Relaxed crystal structures

Sr6CeO8 (Fm-3m), relaxed in HSE06:
{"group": "Fm-3m", "cell": {"a": 10.263}, "sites": [["Sr", "24d", 0, 0.25, 0.25], ["Ce", "4a", 0, 0, 0], ["O", "8c", 0.25, 0.25, 0.25], ["O", "24e", 0.2188, 0, 0]]}

SrCu2O2 (I41/amd), relaxed in HSE06:
{"group": "I4_1/amd", "origin": 2, "cell": {"a": 5.499, "c": 9.79}, "sites": [["Sr", "4a", 0, 0.75, 0.125], ["Cu", "8d", 0, 0, 0.5], ["O", "8e", 0, 0.25, 0.1251]]}

SrTeO4 (Pbcn), relaxed in HSE06:
{"group": "Pbcn", "cell": {"a": 5.604, "b": 13.13, "c": 5.025}, "sites": [["Sr", "4c", 0, 0.167, 0.25], ["Te", "4c", 0, 0.4309, 0.25], ["O", "8d", 0.1854, 0.4577, 0.5718], ["O", "8d", 0.2122, 0.3341, 0.1304]]}

Sr2SnO4 (P42/ncm), relaxed in HSE06:
{"group": "P4_2/ncm", "origin": 2, "cell": {"a": 5.779, "c": 12.433}, "sites": [["Sr", "8i", 0.0134, 0.0134, 0.1469], ["Sn", "4c", 0, 0, 0.5], ["O", "4a", 0.75, 0.25, 0], ["O", "4e", 0.25, 0.25, 0.4731], ["O", "8i", 0.0397, 0.0397, 0.6626]]}

Sr2Sb2O7 (Imma), relaxed in HSE06:
{"group": "Imma", "cell": {"a": 7.463, "b": 10.386, "c": 7.704}, "sites": [["Sr", "4a", 0, 0, 0], ["Sr", "4c", 0.25, 0.25, 0.25], ["Sb", "4b", 0, 0, 0.5], ["Sb", "4d", 0.25, 0.25, 0.75], ["O", "4e", 0, 0.25, 0.8453], ["O", "8h", 0, 0.0911, 0.2824], ["O", "16j", 0.2025, 0.1188, 0.5704]]}

Sr2SiO4 (P21/c), relaxed in HSE06:
{"group": "P2_1/c", "cell": {"a": 5.695, "b": 7.087, "c": 11.009, "beta": 117.71}, "sites": [["Sr", "4e", 0.028, -0.0014, 0.3022], ["Sr", "4e", 0.3111, 0.1594, 0.0753], ["Si", "4e", 0.3407, 0.7208, 0.0816], ["O", "4e", 0.1551, 0.6768, 0.64], ["O", "4e", 0.2506, 0.6809, 0.4307], ["O", "4e", 0.2869, 0.0036, 0.5677], ["O", "4e", 0.3457, 0.2356, 0.8197]]}

SrMoO4 (I41/a), relaxed in HSE06:
{"group": "I4_1/a", "origin": 2, "cell": {"a": 5.421, "c": 12.056}, "sites": [["Sr", "4a", 0, 0.25, 0.125], ["Mo", "4b", 0, 0.25, 0.625], ["O", "16f", 0.1337, 0.0141, 0.7054]]}

SrMoO4 (I41/a), relaxed in r2SCAN:
{"group": "I4_1/a", "origin": 2, "cell": {"a": 5.411, "c": 11.987}, "sites": [["Sr", "4a", 0, 0.25, 0.125], ["Mo", "4b", 0, 0.25, 0.625], ["O", "16f", 0.1381, 0.0138, 0.7065]]}

SrZrO3 (Cmcm), relaxed in HSE06:
{"group": "Cmcm", "cell": {"a": 8.16, "b": 8.244, "c": 8.221}, "sites": [["Sr", "4c", 0, 0.0058, 0.25], ["Sr", "4c", 0, 0.5113, 0.25], ["Zr", "8d", 0.25, 0.25, 0], ["O", "8e", 0.2096, 0, 0], ["O", "8f", 0, 0.2875, 0.0436], ["O", "8g", 0.2043, 0.7451, 0.25]]}

Sr2Ta2O7 (Cmcm), relaxed in HSE06:
{"group": "Cmcm", "cell": {"a": 3.949, "b": 27.389, "c": 5.698}, "sites": [["Sr", "4c", 0, 0.2855, 0.25], ["Sr", "4c", 0, 0.5532, 0.25], ["Ta", "4c", 0, 0.159, 0.25], ["Ta", "4c", 0, 0.9453, 0.25], ["O", "4a", 0, 0, 0], ["O", "4c", 0, 0.4532, 0.25], ["O", "4c", 0, 0.6487, 0.25], ["O", "8f", 0, 0.0987, 0.0077], ["O", "8f", 0, 0.2055, 0.0124]]}

Sr2Nb2O7 (Cmc21), relaxed in HSE06:
{"group": "Cmc2_1", "cell": {"a": 3.941, "b": 27.031, "c": 5.727}, "sites": [["Sr", "4a", 0, 0.0513, 0], ["Sr", "4a", 0, 0.2099, 0.4417], ["Nb", "4a", 0, 0.3394, 0.472], ["Nb", "4a", 0, 0.4424, 1.0002], ["O", "4a", 0, 0.0483, 0.5291], ["O", "4a", 0, 0.1502, 0.0049], ["O", "4a", 0, 0.2875, 0.6861], ["O", "4a", 0, 0.3004, 0.2146], ["O", "4a", 0, 0.3919, 0.7913], ["O", "4a", 0, 0.4068, 0.3002], ["O", "4a", 0, 0.4934, 0.7594]]}

Sr4Ti3O10 (I4/mmm), relaxed in HSE06:
{"group": "I4/mmm", "cell": {"a": 3.895, "c": 28.059}, "sites": [["Sr", "4e", 0, 0, 0.2976], ["Sr", "4e", 0, 0, 0.4316], ["Ti", "2a", 0, 0, 0], ["Ti", "4e", 0, 0, 0.1401], ["O", "4c", 0, 0.5, 0], ["O", "4e", 0, 0, 0.0694], ["O", "4e", 0, 0, 0.209], ["O", "8g", 0, 0.5, 0.1389]]}

SrTiO3 (Pm-3m), relaxed in HSE06:
{"group": "Pm-3m", "cell": {"a": 3.895}, "sites": [["Sr", "1a", 0, 0, 0], ["Ti", "1b", 0.5, 0.5, 0.5], ["O", "3c", 0, 0.5, 0.5]]}
